Relaxed surfaces of LiRbNa2Sc4O8 (R-3m)

Miller indices refer to the conventional cell with roughly a = 3.2 Å, c = 66.3 Å. A slab's termination, or an adsorbate's site, needn't be the most stable one. Unless it was free, the lattice is the bulk crystal's, which may come from another functional.

A (0001) slab (2 Li, 4 Na, 16 O, 2 Rb and 8 Sc atoms), relaxed in r2SCAN:
32
Lattice="3.1653 0 0 0 5.4825 0 0 0 38.0068" pbc="T T F"
Rb 0 0.09 8.25
O 0 1.792 10.141
O 1.583 4.603 10.072
Sc 0 3.63 11.142
Sc 1.583 0.92 11.248
O 1.583 2.757 12.283
O 0 5.46 12.312
Na 0 1.834 13.901
Na 1.583 4.554 13.883
O 1.583 0.913 15.484
O 0 3.65 15.488
Sc 1.583 2.739 16.591
Sc 0 5.479 16.584
O 0 1.824 17.687
O 1.583 4.567 17.685
Li 1.583 0.914 19.003
Li 0 3.655 19.003
O 0 0.003 20.32
O 1.583 2.743 20.322
Sc 0 1.831 21.422
Sc 1.583 4.571 21.415
O 1.583 0.915 22.522
O 0 3.66 22.519
Na 1.583 2.756 24.124
Na 0 5.476 24.105
O 0 1.85 25.695
O 1.583 4.553 25.724
Sc 1.583 0.907 26.759
Sc 0 3.68 26.865
O 0 0.036 27.866
O 1.583 2.707 27.935
Rb 0 1.737 29.757

A (0001) slab (4 Li, 8 Na, 32 O, 4 Rb and 16 Sc atoms), relaxed in r2SCAN with the first 34 atoms held:
64
Lattice="3.1653 0 0 0 5.4825 0 0 0 60.1135" pbc="T T F"
Li 1.583 0.914 19.003
Li 0 3.655 19.003
O 0 0 20.33
O 1.583 2.741 20.33
Sc 0 1.828 21.421
Sc 1.583 4.569 21.421
O 1.583 0.914 22.516
O 0 3.655 22.516
Na 0 0 24.126
Na 1.583 2.741 24.126
O 0 1.828 25.736
O 1.583 4.569 25.736
Sc 1.583 0.914 26.83
Sc 0 3.655 26.83
O 0 0 27.923
O 1.583 2.741 27.923
Rb 0 1.828 30.057
Rb 1.583 4.569 30.057
O 1.583 0.914 32.191
O 0 3.655 32.191
Sc 0 0 33.284
Sc 1.583 2.741 33.284
O 0 1.828 34.378
O 1.583 4.569 34.378
Na 1.583 0.914 35.988
Na 0 3.655 35.988
O 0 0 37.597
O 1.583 2.741 37.597
Sc 0 1.828 38.692
Sc 1.583 4.569 38.692
O 1.583 0.914 39.783
O 0 3.655 39.783
Li 0 0 41.11
Li 1.583 2.741 41.11
Rb 0 0.09 8.25
O 0 1.792 10.141
O 1.583 4.603 10.072
Sc 0 3.63 11.142
Sc 1.583 0.92 11.248
O 1.583 2.757 12.283
O 0 5.46 12.312
Na 0 1.834 13.901
Na 1.583 4.554 13.883
O 1.583 0.913 15.484
O 0 3.65 15.488
Sc 1.583 2.739 16.591
Sc 0 5.479 16.584
O 0 1.824 17.687
O 1.583 4.567 17.685
O 0 1.829 42.429
O 1.583 4.572 42.427
Sc 1.583 0.917 43.529
Sc 0 3.657 43.522
O 0 0.001 44.629
O 1.583 2.746 44.625
Na 0 1.842 46.231
Na 1.583 4.563 46.212
O 1.583 0.937 47.801
O 0 3.64 47.831
Sc 0 5.476 48.866
Sc 1.583 2.766 48.972
O 0 1.794 50.042
O 1.583 4.605 49.972
Rb 1.583 0.824 51.864
